Relaxed point defects in HgBaO2 (R-3m)

Each is one defect in a periodic cell, named by the atoms that it adds and removes. Nearby atoms may have rearranged, and its site needn't be the most stable one. Unless it was free, the lattice is the bulk crystal's, which may come from another functional.

K in place of one Ba atom (Ba11Hg12KO24, charge +1), loosely relaxed in r2SCAN:
48
Lattice="-8.2499 2.3815 -6.4679 -2.0625 -8.3354 -6.4679 -10.3124 1.1908 6.4679" pbc="T T T"
Hg -10.371 -5.929 -12.815
O -10.355 -5.995 -10.836
Ba -10.328 -3.547 -9.7
O -8.198 -4.744 -8.561
O -12.512 -4.676 -8.545
O -10.285 -1.181 -8.33
Hg -17.235 -4.974 -7.131
Hg -12.565 -4.656 -6.569
Hg -8.243 -4.702 -6.582
Hg -14.393 -1.377 -6.614
Hg -10.28 -1.151 -6.349
O -17.011 -4.813 -5.188
O -4.142 -4.791 -4.606
O -12.639 -4.674 -4.606
O -8.281 -4.677 -4.604
O -14.397 -1.337 -4.641
O -6.157 -1.229 -4.491
O -12.28 2.159 -4.483
O -10.253 -1.137 -4.372
Ba -6.215 -6.015 -3.537
Ba -16.533 -2.5 -3.487
Ba -14.399 -6.029 -3.228
K -10.575 -5.493 -3.226
Ba -8.206 -2.45 -3.242
Ba -12.336 -2.45 -3.233
Ba -4.087 -2.443 -3.236
Ba -14.201 0.775 -3.242
Ba -6.173 1.168 -3.235
Ba -10.199 1.161 -2.976
O -8.782 -7.372 -2.785
O -6.175 -3.761 -2.116
O -14.516 -3.596 -2.096
O -16.357 -0.189 -1.989
O -4.108 -0.038 -1.979
O -10.26 -3.28 -1.856
O -12.285 -0.097 -1.832
O -7.956 0.425 -1.282
Hg -14.487 -3.585 -0.119
Hg -16.409 -0.132 -0.003
Hg -4.054 -0.142 -0.001
Hg -10.309 -3.351 0.106
Hg -12.241 -0.13 0.142
Hg -7.704 0.537 0.661
O -10.317 -3.419 2.082
O -12.21 -0.111 2.111
O -7.784 0.351 2.782
Ba -10.247 -1.194 3.539
O -10.375 1.266 4.611
